Relaxed structures: C2/m TaAs2(20-1) on P-3m1 HfS2(0001)

4 cells of TaAs2(20-1) on 8 of HfS2(0001), with [112] along [11-20]; the film is strained by +3.6% and −4.9% in the plane and +0.7% along its normal. The learned potential PET-MAD placed the film on the substrate, for up to three pairs of terminations. DFT then relaxed up to 6 Å on each side of the interface, with the rest of the substrate held and the rest of the film rigid, and the same atoms of each slab alone.

The interface (48 As, 32 Hf, 64 S and 24 Ta atoms), relaxed in r2SCAN+rVV10:
168
Lattice="-7.2596 0 0 3.6298 -12.5741 0 0 0 50.4" pbc="T T F"
S -1.817 -11.534 7.484
S 1.813 -11.534 7.484
S -3.631 -8.391 7.484
S -0.002 -8.391 7.484
S -5.446 -5.247 7.484
S -1.817 -5.247 7.484
S -3.632 -2.104 7.484
S -0.002 -2.104 7.484
Hf -1.82 -9.444 8.919
Hf 1.81 -9.444 8.919
Hf -3.635 -6.301 8.919
Hf -0.005 -6.301 8.919
Hf -5.45 -3.157 8.919
Hf -1.82 -3.157 8.919
Hf -3.635 -0.014 8.919
Hf -0.005 -0.014 8.919
S -3.633 -10.486 10.354
S -0.003 -10.486 10.354
S -1.818 -7.342 10.354
S 1.812 -7.342 10.354
S -3.633 -4.199 10.354
S -0.003 -4.199 10.354
S -5.448 -1.055 10.354
S -1.818 -1.055 10.354
S -1.815 -11.526 13.365
S 1.815 -11.526 13.365
S -3.63 -8.383 13.365
S 0 -8.383 13.365
S -5.445 -5.239 13.365
S -1.815 -5.239 13.365
S -3.63 -2.096 13.365
S 0 -2.096 13.365
Hf -1.815 -9.431 14.801
Hf 1.815 -9.431 14.801
Hf -3.63 -6.287 14.801
Hf 0 -6.287 14.801
Hf -5.445 -3.143 14.801
Hf -1.815 -3.143 14.801
Hf -3.63 0 14.801
Hf 0 0 14.801
S -3.63 -10.478 16.237
S 0 -10.478 16.237
S -1.815 -7.335 16.237
S 1.815 -7.335 16.237
S -3.63 -4.191 16.237
S 0 -4.191 16.237
S -5.445 -1.048 16.237
S -1.815 -1.048 16.237
S -1.815 -11.526 19.25
S 1.815 -11.526 19.25
S -3.63 -8.383 19.25
S 0 -8.383 19.25
S -5.445 -5.239 19.25
S -1.815 -5.239 19.25
S -3.63 -2.096 19.25
S 0 -2.096 19.25
Hf -1.815 -9.431 20.686
Hf 1.815 -9.431 20.686
Hf -3.63 -6.287 20.686
Hf 0 -6.287 20.686
Hf -5.445 -3.143 20.686
Hf -1.815 -3.143 20.686
Hf -3.63 0 20.686
Hf 0 0 20.686
S -3.63 -10.478 22.122
S 0 -10.478 22.122
S -1.815 -7.335 22.122
S 1.815 -7.335 22.122
S -3.63 -4.191 22.122
S 0 -4.191 22.122
S -5.445 -1.048 22.122
S -1.815 -1.048 22.122
S -3.629 -8.393 25.035
S 0.013 -8.382 25.036
S -5.453 -5.217 25.043
S -1.819 -5.212 25.043
S -1.808 -11.553 25.08
S 1.826 -11.539 25.087
S -3.635 -2.085 25.09
S -0.004 -2.085 25.091
Hf -3.626 -12.571 26.535
Hf 0.01 -12.57 26.533
Hf -1.809 -9.426 26.464
Hf 1.815 -9.423 26.492
Hf -3.64 -6.289 26.454
Hf -0.012 -6.284 26.465
Hf -5.452 -3.149 26.511
Hf -1.823 -3.143 26.516
S -3.608 -10.456 27.947
S 0.001 -10.441 27.928
S -1.818 -7.32 27.89
S 1.816 -7.32 27.911
S -3.642 -4.214 27.94
S -0.01 -4.203 27.947
S -5.442 -1.059 27.992
S -1.817 -1.042 27.972
As -2.112 -5.566 30.848
As -0.297 -11.835 30.881
As -1.203 -8.706 30.865
As -3.024 -2.412 30.865
As 2.304 -9.61 31.073
As 1.407 -6.483 31.076
As 0.498 -3.355 31.1
As -0.418 -0.192 31.093
Ta -2.603 -10.712 31.779
Ta -3.507 -7.575 31.796
Ta -4.411 -4.441 31.786
Ta -5.322 -1.29 31.762
Ta 0.151 -10.063 32.812
Ta -0.757 -6.926 32.8
Ta -1.667 -3.781 32.79
Ta -2.574 -0.632 32.802
As 2.561 -11.157 33.322
As 1.656 -8.023 33.33
As 0.754 -4.886 33.323
As -0.156 -1.729 33.31
As -1.301 -12.109 33.684
As -2.204 -8.963 33.694
As -3.108 -5.818 33.694
As -4.02 -2.675 33.684
As -0.107 -10.094 35.527
As -1.013 -6.95 35.525
As -1.92 -3.805 35.522
As -2.829 -0.663 35.525
As -3.986 -11.04 35.76
As -4.894 -7.897 35.76
As -5.801 -4.753 35.76
As -6.708 -1.61 35.76
Ta -1.585 -12.134 36.378
Ta -2.493 -8.991 36.378
Ta -3.4 -5.847 36.378
Ta -4.308 -2.704 36.378
Ta 1.229 -11.482 37.471
Ta 0.321 -8.338 37.471
Ta -0.586 -5.195 37.471
Ta -1.494 -2.051 37.471
As 3.625 -12.568 38.083
As 2.718 -9.424 38.083
As 1.81 -6.28 38.083
As 0.903 -3.137 38.083
As -1.179 -10.377 38.325
As -2.087 -7.233 38.325
As -2.994 -4.09 38.325
As -3.902 -0.946 38.325
As 0.953 -11.513 40.148
As 0.045 -8.37 40.148
As -0.862 -5.226 40.148
As -1.77 -2.083 40.148
As -2.924 -12.457 40.453
As -3.831 -9.314 40.453
As -4.738 -6.17 40.453
As -5.646 -3.027 40.453
Ta -1.442 -10.398 41.056
Ta -2.349 -7.254 41.056
Ta -3.257 -4.111 41.056
Ta -4.164 -0.967 41.056
Ta 1.358 -9.747 42.046
Ta 0.45 -6.604 42.046
Ta -0.457 -3.46 42.046
Ta -1.365 -0.317 42.046
As -3.57 -10.811 42.747
As -4.477 -7.668 42.747
As -5.385 -4.524 42.747
As -6.292 -1.381 42.747
As -0.033 -11.749 43.02
As -0.94 -8.606 43.02
As -1.848 -5.462 43.02
As -2.755 -2.319 43.02

The strained slab of C2/m TaAs2(20-1) alone (48 As and 24 Ta atoms), relaxed in r2SCAN+rVV10:
72
Lattice="-7.2596 0 0 3.6298 -12.5741 0 0 0 25.6" pbc="T T F"
As -0.301 -11.84 6.716
As -1.208 -8.697 6.716
As -2.116 -5.553 6.716
As -3.023 -2.41 6.716
As 2.32 -9.628 6.976
As 1.412 -6.484 6.976
As 0.505 -3.341 6.976
As -0.403 -0.197 6.975
Ta -2.596 -10.706 7.684
Ta -3.504 -7.562 7.684
Ta -4.411 -4.419 7.684
Ta -5.319 -1.276 7.684
Ta 0.144 -10.06 8.687
Ta -0.764 -6.917 8.687
Ta -1.671 -3.773 8.687
Ta -2.579 -0.63 8.687
As 2.558 -11.157 9.206
As 1.651 -8.014 9.206
As 0.743 -4.87 9.206
As -0.164 -1.726 9.206
As -1.296 -12.099 9.585
As -2.203 -8.955 9.585
As -3.11 -5.812 9.585
As -4.018 -2.668 9.585
As -0.106 -10.082 11.411
As -1.014 -6.939 11.411
As -1.921 -3.795 11.411
As -2.829 -0.652 11.411
As -3.987 -11.029 11.647
As -4.894 -7.885 11.647
As -5.802 -4.742 11.647
As -6.709 -1.598 11.647
Ta -1.586 -12.123 12.264
Ta -2.493 -8.979 12.264
Ta -3.401 -5.835 12.264
Ta -4.308 -2.692 12.264
Ta 1.228 -11.47 13.358
Ta 0.321 -8.326 13.358
Ta -0.587 -5.183 13.358
Ta -1.494 -2.039 13.358
As 3.624 -12.556 13.97
As 2.717 -9.412 13.97
As 1.81 -6.269 13.97
As 0.902 -3.125 13.97
As -1.18 -10.365 14.211
As -2.088 -7.221 14.211
As -2.995 -4.078 14.211
As -3.902 -0.934 14.211
As 0.952 -11.502 16.035
As 0.045 -8.358 16.035
As -0.863 -5.215 16.035
As -1.77 -2.071 16.035
As -2.924 -12.446 16.339
As -3.832 -9.302 16.339
As -4.739 -6.159 16.339
As -5.647 -3.015 16.339
Ta -1.442 -10.386 16.942
Ta -2.35 -7.242 16.942
Ta -3.257 -4.099 16.942
Ta -4.165 -0.955 16.942
Ta 1.357 -9.736 17.933
Ta 0.45 -6.592 17.933
Ta -0.458 -3.449 17.933
Ta -1.365 -0.305 17.933
As -3.57 -10.8 18.634
As -4.478 -7.656 18.634
As -5.385 -4.513 18.634
As -6.293 -1.369 18.634
As -0.034 -11.737 18.907
As -0.941 -8.594 18.907
As -1.849 -5.45 18.907
As -2.756 -2.307 18.907
